Relaxed structures: P-4m2 InGaSb2(001) [zincblende (100)] on Pn-3m Cu2O(110)

4 cells of InGaSb2(001) on 3 of Cu2O(110), with [1-10] along [1-10]; the film is strained by +1.2% and −4.6% in the plane and +1.9% along its normal. The learned potential PET-MAD placed the film on the substrate, for up to three pairs of terminations. DFT then relaxed up to 6 Å on each side of the interface, with the rest of the substrate held and the rest of the film rigid, and the same atoms of each slab alone.

The interface (96 Cu, 16 Ga, 16 In, 48 O and 32 Sb atoms), relaxed in r2SCAN+rVV10:
208
Lattice="0 5.996 0 -12.7194 0 0 0 0 61.44" pbc="T T F"
Cu -10.902 3.002 6.905
Cu -6.662 3.002 6.905
Cu -2.422 3.002 6.905
O -10.474 0.005 7.587
O -6.235 0.005 7.587
O -1.995 0.005 7.587
O -12.67 3.002 7.557
O -8.43 3.002 7.557
O -4.191 3.002 7.557
Cu -9.356 1.411 7.715
Cu -5.117 1.411 7.715
Cu -0.877 1.411 7.715
Cu -9.355 4.595 7.72
Cu -5.115 4.595 7.72
Cu -0.875 4.595 7.72
Cu -11.576 0.005 9.034
Cu -7.337 0.005 9.034
Cu -3.097 0.005 9.034
Cu -11.796 2.997 9.22
Cu -7.556 2.997 9.22
Cu -3.316 2.997 9.22
O -12.669 0.005 10.534
O -8.429 0.005 10.534
O -4.189 0.005 10.534
Cu -9.479 1.518 10.577
Cu -5.24 1.518 10.577
Cu -1 1.518 10.577
O -10.566 3.004 10.6
O -6.327 3.004 10.6
O -2.087 3.004 10.6
Cu -9.476 4.486 10.571
Cu -5.236 4.486 10.571
Cu -0.996 4.486 10.571
Cu -11.659 0 12.056
Cu -7.42 0 12.056
Cu -3.18 0 12.056
Cu -11.659 2.998 12.056
Cu -7.42 2.998 12.056
Cu -3.18 2.998 12.056
O -10.6 0 13.555
O -6.36 0 13.555
O -2.12 0 13.555
Cu -9.54 1.499 13.555
Cu -5.3 1.499 13.555
Cu -1.06 1.499 13.555
O -8.48 2.998 13.555
O -4.24 2.998 13.555
O 0 2.998 13.555
Cu -9.54 4.497 13.555
Cu -5.3 4.497 13.555
Cu -1.06 4.497 13.555
Cu -11.659 0 15.054
Cu -7.42 0 15.054
Cu -3.18 0 15.054
Cu -11.659 2.998 15.054
Cu -7.42 2.998 15.054
Cu -3.18 2.998 15.054
O -8.48 0 16.553
O -4.24 0 16.553
O 0 0 16.553
Cu -9.54 1.499 16.553
Cu -5.3 1.499 16.553
Cu -1.06 1.499 16.553
O -10.6 2.998 16.553
O -6.36 2.998 16.553
O -2.12 2.998 16.553
Cu -9.54 4.497 16.553
Cu -5.3 4.497 16.553
Cu -1.06 4.497 16.553
Cu -11.659 0 18.052
Cu -7.42 0 18.052
Cu -3.18 0 18.052
Cu -11.659 2.998 18.052
Cu -7.42 2.998 18.052
Cu -3.18 2.998 18.052
O -10.6 0 19.55
O -6.36 0 19.55
O -2.12 0 19.55
Cu -9.54 1.499 19.55
Cu -5.3 1.499 19.55
Cu -1.06 1.499 19.55
O -8.48 2.998 19.55
O -4.24 2.998 19.55
O 0 2.998 19.55
Cu -9.54 4.497 19.55
Cu -5.3 4.497 19.55
Cu -1.06 4.497 19.55
Cu -11.659 0 21.049
Cu -7.42 0 21.049
Cu -3.18 0 21.049
Cu -11.659 2.998 21.049
Cu -7.42 2.998 21.049
Cu -3.18 2.998 21.049
O -8.48 0 22.549
O -4.24 0 22.549
O 0 0 22.549
Cu -9.54 1.499 22.549
Cu -5.3 1.499 22.549
Cu -1.06 1.499 22.549
O -10.6 2.998 22.549
O -6.36 2.998 22.549
O -2.12 2.998 22.549
Cu -9.54 4.497 22.549
Cu -5.3 4.497 22.549
Cu -1.06 4.497 22.549
Cu -11.659 0 24.047
Cu -7.42 0 24.047
Cu -3.18 0 24.047
Cu -11.659 2.998 24.047
Cu -7.42 2.998 24.047
Cu -3.18 2.998 24.047
Cu -1.025 1.425 25.509
Cu -9.535 1.485 25.539
Cu -5.341 1.595 25.527
O -8.472 2.981 25.545
O -4.262 3.081 25.523
Cu -1.039 4.417 25.532
Cu -9.537 4.478 25.526
Cu -5.312 4.585 25.54
O -2.087 5.922 25.507
O -10.592 5.98 25.535
O -6.382 0.081 25.55
O -12.69 2.926 25.551
Cu -7.544 0.034 26.98
Cu -3.2 0.016 26.968
Cu -3.205 2.993 27.022
Cu -11.669 5.87 27.022
Cu -11.688 2.874 27.105
Cu -7.46 3.126 27.071
Cu -1.051 1.31 28.232
O -4.391 0.23 28.324
Cu -5.435 1.762 28.323
Cu -1.069 4.304 28.354
Cu -5.49 4.753 28.38
Cu -9.681 1.45 28.542
O -2.126 2.809 28.483
Cu -9.756 4.43 28.458
O -0.019 5.793 28.499
O -8.628 5.934 28.464
O -6.516 3.248 28.649
O -10.757 2.891 28.655
Cu -7.187 0.327 29.665
Cu -11.536 5.833 30.027
Cu -4.723 0.304 30.314
In -8.062 3.033 30.257
In -2.721 2.121 30.501
Sb -0.145 1.365 31.591
Sb -9.965 4.694 31.585
Sb -3.419 4.636 31.666
Sb -6.468 1.328 31.87
Ga -11.405 2.981 33.102
Ga -8.306 5.96 33.245
Ga -1.684 5.951 33.225
Ga -4.922 3.132 33.26
Sb -3.41 1.436 34.692
Sb -9.851 1.516 34.712
Sb -0.219 4.399 34.745
Sb -6.676 4.461 34.728
In -8.223 2.957 36.45
In -1.863 2.957 36.45
In -11.403 5.955 36.45
In -5.043 5.955 36.45
Sb -6.633 1.458 38.19
Sb -0.273 1.458 38.19
Sb -9.813 4.456 38.19
Sb -3.453 4.456 38.19
Ga -11.403 2.957 39.705
Ga -5.043 2.957 39.705
Ga -8.223 5.955 39.705
Ga -1.863 5.955 39.705
Sb -9.813 1.458 41.22
Sb -3.453 1.458 41.22
Sb -6.633 4.456 41.22
Sb -0.273 4.456 41.22
In -8.223 2.957 42.961
In -1.863 2.957 42.961
In -11.403 5.955 42.961
In -5.043 5.955 42.961
Sb -6.633 1.458 44.701
Sb -0.273 1.458 44.701
Sb -9.813 4.456 44.701
Sb -3.453 4.456 44.701
Ga -11.403 2.957 46.216
Ga -5.043 2.957 46.216
Ga -8.223 5.955 46.216
Ga -1.863 5.955 46.216
Sb -9.813 1.458 47.732
Sb -3.453 1.458 47.732
Sb -6.633 4.456 47.732
Sb -0.273 4.456 47.732
In -8.223 2.957 49.472
In -1.863 2.957 49.472
In -11.403 5.955 49.472
In -5.043 5.955 49.472
Sb -6.618 1.436 51.201
Sb -0.258 1.436 51.201
Sb -9.82 4.483 51.202
Sb -3.46 4.483 51.202
Ga -11.4 2.961 52.741
Ga -5.04 2.961 52.741
Ga -8.22 5.96 52.765
Ga -1.86 5.96 52.765
Sb -9.476 1.816 54.318
Sb -3.117 1.816 54.318
Sb -6.951 4.118 54.315
Sb -0.592 4.118 54.315
In -11.392 5.964 54.553
In -5.032 5.964 54.553

The strained slab of P-4m2 InGaSb2(001) [zincblende (100)] alone (16 Ga, 16 In and 32 Sb atoms), relaxed in r2SCAN+rVV10:
64
Lattice="0 5.996 0 -12.7194 0 0 0 0 38.4" pbc="T T F"
In -8.216 2.928 7.546
In -1.857 2.928 7.546
Sb -12.666 1.078 7.824
Sb -6.305 1.079 7.825
Sb -10.126 4.779 7.825
Sb -3.767 4.779 7.824
Ga -11.397 2.93 9.403
Ga -5.037 2.93 9.404
Ga -8.217 5.928 9.431
Ga -1.857 5.927 9.431
Sb -9.8 1.451 10.956
Sb -3.44 1.451 10.956
Sb -6.633 4.412 10.957
Sb -0.273 4.412 10.957
In -8.217 2.933 12.684
In -1.857 2.933 12.684
In -11.396 5.93 12.684
In -5.037 5.93 12.684
Sb -6.627 1.433 14.425
Sb -0.267 1.433 14.425
Sb -9.806 4.431 14.425
Sb -3.447 4.431 14.425
Ga -11.396 2.933 15.94
Ga -5.037 2.933 15.94
Ga -8.217 5.93 15.94
Ga -1.857 5.93 15.94
Sb -9.806 1.433 17.455
Sb -3.447 1.433 17.455
Sb -6.627 4.431 17.455
Sb -0.267 4.431 17.455
In -8.217 2.933 19.196
In -1.857 2.933 19.196
In -11.396 5.93 19.196
In -5.037 5.93 19.196
Sb -6.627 1.433 20.936
Sb -0.267 1.433 20.936
Sb -9.806 4.431 20.936
Sb -3.447 4.431 20.936
Ga -11.396 2.933 22.451
Ga -5.037 2.933 22.451
Ga -8.217 5.93 22.451
Ga -1.857 5.93 22.451
Sb -9.806 1.433 23.966
Sb -3.447 1.433 23.966
Sb -6.627 4.431 23.966
Sb -0.267 4.431 23.966
In -8.217 2.933 25.707
In -1.857 2.933 25.707
In -11.396 5.93 25.707
In -5.037 5.93 25.707
Sb -6.611 1.412 27.436
Sb -0.252 1.412 27.436
Sb -9.814 4.459 27.437
Sb -3.454 4.459 27.437
Ga -11.394 2.937 28.976
Ga -5.034 2.937 28.976
Ga -8.213 5.936 29
Ga -1.854 5.936 29
Sb -9.47 1.792 30.552
Sb -3.111 1.792 30.552
Sb -6.945 4.093 30.55
Sb -0.585 4.093 30.55
In -11.385 5.939 30.787
In -5.026 5.939 30.787

The interface (96 Cu, 16 Ga, 16 In, 48 O and 32 Sb atoms), relaxed in r2SCAN+rVV10:
208
Lattice="0 5.996 0 -12.7194 0 0 0 0 61.44" pbc="T T F"
Cu -10.902 3.002 6.862
Cu -6.662 3.002 6.862
Cu -2.422 3.002 6.862
O -10.474 0.005 7.544
O -6.235 0.005 7.544
O -1.995 0.005 7.544
O -12.67 3.002 7.515
O -8.43 3.002 7.515
O -4.191 3.002 7.515
Cu -9.356 1.411 7.673
Cu -5.117 1.411 7.673
Cu -0.877 1.411 7.673
Cu -9.355 4.595 7.677
Cu -5.115 4.595 7.677
Cu -0.875 4.595 7.677
Cu -11.576 0.005 8.991
Cu -7.337 0.005 8.991
Cu -3.097 0.005 8.991
Cu -11.796 2.997 9.178
Cu -7.556 2.997 9.178
Cu -3.316 2.997 9.178
O -12.669 0.005 10.491
O -8.429 0.005 10.491
O -4.189 0.005 10.491
Cu -9.479 1.518 10.534
Cu -5.24 1.518 10.534
Cu -1 1.518 10.534
Cu -9.476 4.486 10.529
Cu -5.236 4.486 10.529
Cu -0.996 4.486 10.529
O -10.566 3.004 10.558
O -6.327 3.004 10.558
O -2.087 3.004 10.558
Cu -11.659 0 12.013
Cu -7.42 0 12.013
Cu -3.18 0 12.013
Cu -11.659 2.998 12.013
Cu -7.42 2.998 12.013
Cu -3.18 2.998 12.013
O -10.6 0 13.512
O -6.36 0 13.512
O -2.12 0 13.512
Cu -9.54 1.499 13.512
Cu -5.3 1.499 13.512
Cu -1.06 1.499 13.512
O -8.48 2.998 13.512
O -4.24 2.998 13.512
O 0 2.998 13.512
Cu -9.54 4.497 13.512
Cu -5.3 4.497 13.512
Cu -1.06 4.497 13.512
Cu -11.659 0 15.011
Cu -7.42 0 15.011
Cu -3.18 0 15.011
Cu -11.659 2.998 15.011
Cu -7.42 2.998 15.011
Cu -3.18 2.998 15.011
O -8.48 0 16.51
O -4.24 0 16.51
O 0 0 16.51
Cu -9.54 1.499 16.51
Cu -5.3 1.499 16.51
Cu -1.06 1.499 16.51
O -10.6 2.998 16.51
O -6.36 2.998 16.51
O -2.12 2.998 16.51
Cu -9.54 4.497 16.51
Cu -5.3 4.497 16.51
Cu -1.06 4.497 16.51
Cu -11.659 0 18.009
Cu -7.42 0 18.009
Cu -3.18 0 18.009
Cu -11.659 2.998 18.009
Cu -7.42 2.998 18.009
Cu -3.18 2.998 18.009
O -10.6 0 19.508
O -6.36 0 19.508
O -2.12 0 19.508
Cu -9.54 1.499 19.508
Cu -5.3 1.499 19.508
Cu -1.06 1.499 19.508
O -8.48 2.998 19.508
O -4.24 2.998 19.508
O 0 2.998 19.508
Cu -9.54 4.497 19.508
Cu -5.3 4.497 19.508
Cu -1.06 4.497 19.508
Cu -11.659 0 21.007
Cu -7.42 0 21.007
Cu -3.18 0 21.007
Cu -11.659 2.998 21.007
Cu -7.42 2.998 21.007
Cu -3.18 2.998 21.007
O -8.48 0 22.506
O -4.24 0 22.506
O 0 0 22.506
Cu -9.54 1.499 22.506
Cu -5.3 1.499 22.506
Cu -1.06 1.499 22.506
O -10.6 2.998 22.506
O -6.36 2.998 22.506
O -2.12 2.998 22.506
Cu -9.54 4.497 22.506
Cu -5.3 4.497 22.506
Cu -1.06 4.497 22.506
Cu -11.659 0 24.005
Cu -7.42 0 24.005
Cu -3.18 0 24.005
Cu -11.659 2.998 24.005
Cu -7.42 2.998 24.005
Cu -3.18 2.998 24.005
O -10.578 0.005 25.474
O -6.317 0.089 25.457
Cu -1.051 1.399 25.484
Cu -9.529 1.507 25.472
Cu -5.284 1.613 25.486
O -0.006 2.908 25.487
O -8.465 3 25.499
O -4.186 3.089 25.546
Cu -1.068 4.403 25.493
Cu -9.529 4.497 25.467
Cu -5.262 4.579 25.509
O -2.123 5.902 25.5
Cu -7.512 0.085 26.857
Cu -11.676 5.88 26.939
Cu -3.248 0.059 26.952
Cu -11.698 2.881 27.024
Cu -3.228 2.992 27.127
Cu -7.525 3.182 27.065
Cu -1.104 1.248 28.21
O -8.63 0.004 28.308
O -4.474 0.312 28.271
Cu -5.537 1.845 28.258
Cu -1.047 4.256 28.267
Cu -9.733 4.465 28.34
Cu -5.581 4.82 28.303
O -0.029 5.756 28.406
Cu -9.647 1.535 28.48
O -2.124 2.77 28.602
O -10.761 2.945 28.564
O -6.63 3.336 28.681
Cu -7.332 0.489 29.61
Cu -11.413 5.9 29.857
Ga -7.955 3.037 30.116
Cu -4.912 0.272 30.219
Ga -1.783 3.065 30.478
Sb -9.697 4.731 31.268
Sb -12.653 1.502 31.408
Sb -3.343 4.83 31.5
Sb -6.427 1.559 31.721
In -11.171 3.15 33.117
In -1.568 0.151 33.236
In -8.165 0.015 33.261
In -4.714 3.221 33.288
Sb -9.684 1.622 34.948
Sb -0.059 4.557 34.944
Sb -3.248 1.56 34.963
Sb -6.479 4.579 34.958
Ga -11.231 0.085 36.457
Ga -4.872 0.085 36.457
Ga -8.051 3.083 36.457
Ga -1.692 3.083 36.457
Sb -6.462 1.584 37.972
Sb -0.102 1.584 37.972
Sb -9.641 4.582 37.972
Sb -3.282 4.582 37.972
In -8.051 0.085 39.712
In -1.692 0.085 39.712
In -11.231 3.083 39.712
In -4.872 3.083 39.712
Sb -9.641 1.584 41.453
Sb -3.282 1.584 41.453
Sb -6.462 4.582 41.453
Sb -0.102 4.582 41.453
Ga -11.231 0.085 42.968
Ga -4.872 0.085 42.968
Ga -8.051 3.083 42.968
Ga -1.692 3.083 42.968
Sb -6.462 1.584 44.483
Sb -0.102 1.584 44.483
Sb -9.641 4.582 44.483
Sb -3.282 4.582 44.483
In -8.051 0.085 46.224
In -1.692 0.085 46.224
In -11.231 3.083 46.224
In -4.872 3.083 46.224
Sb -9.641 1.584 47.964
Sb -3.282 1.584 47.964
Sb -6.462 4.582 47.964
Sb -0.102 4.582 47.964
Ga -11.231 0.085 49.479
Ga -4.872 0.085 49.479
Ga -8.051 3.083 49.479
Ga -1.692 3.083 49.479
Sb -6.457 1.575 50.976
Sb -0.098 1.575 50.976
Sb -9.636 4.598 50.976
Sb -3.276 4.598 50.976
In -11.229 3.09 52.727
In -4.869 3.09 52.727
In -8.047 0.09 52.756
In -1.687 0.09 52.756
Ga -11.227 0.094 54.581
Ga -4.868 0.094 54.581
Sb -9.425 1.827 54.551
Sb -3.065 1.827 54.551
Sb -6.666 4.356 54.551
Sb -0.307 4.356 54.551

The strained slab of P-4m2 InGaSb2(001) [zincblende (100)] alone (16 Ga, 16 In and 32 Sb atoms), relaxed in r2SCAN+rVV10:
64
Lattice="0 5.996 0 -12.7194 0 0 0 0 38.4" pbc="T T F"
Sb -12.614 1.34 7.599
Sb -6.254 1.341 7.599
Ga -8.059 3.074 7.612
Ga -1.7 3.073 7.612
Sb -9.864 4.808 7.6
Sb -3.505 4.808 7.6
In -8.059 0.077 9.443
In -1.7 0.077 9.443
In -11.24 3.074 9.419
In -4.88 3.075 9.419
Sb -9.651 1.584 11.179
Sb -3.291 1.584 11.179
Sb -6.468 4.566 11.179
Sb -0.108 4.565 11.179
Ga -11.237 0.075 12.681
Ga -4.877 0.075 12.681
Ga -8.057 3.073 12.681
Ga -1.697 3.073 12.681
Sb -6.467 1.574 14.197
Sb -0.107 1.574 14.197
Sb -9.647 4.572 14.197
Sb -3.287 4.572 14.197
In -8.057 0.075 15.937
In -1.697 0.075 15.937
In -11.237 3.073 15.937
In -4.877 3.073 15.937
Sb -9.647 1.574 17.677
Sb -3.287 1.574 17.677
Sb -6.467 4.572 17.677
Sb -0.107 4.572 17.677
Ga -11.237 0.075 19.193
Ga -4.877 0.075 19.193
Ga -8.057 3.073 19.193
Ga -1.697 3.073 19.193
Sb -6.467 1.574 20.708
Sb -0.107 1.574 20.708
Sb -9.647 4.572 20.708
Sb -3.287 4.572 20.708
In -8.057 0.075 22.448
In -1.697 0.075 22.448
In -11.237 3.073 22.448
In -4.877 3.073 22.448
Sb -9.647 1.574 24.189
Sb -3.287 1.574 24.189
Sb -6.467 4.572 24.189
Sb -0.107 4.572 24.189
Ga -11.237 0.075 25.704
Ga -4.877 0.075 25.704
Ga -8.057 3.073 25.704
Ga -1.697 3.073 25.704
Sb -6.463 1.565 27.2
Sb -0.103 1.565 27.2
Sb -9.642 4.588 27.201
Sb -3.282 4.588 27.201
In -8.052 0.08 28.981
In -1.693 0.08 28.981
In -11.234 3.079 28.952
In -4.875 3.079 28.952
Ga -11.233 0.084 30.805
Ga -4.873 0.084 30.805
Sb -9.431 1.817 30.775
Sb -3.071 1.817 30.775
Sb -6.672 4.346 30.776
Sb -0.312 4.346 30.776
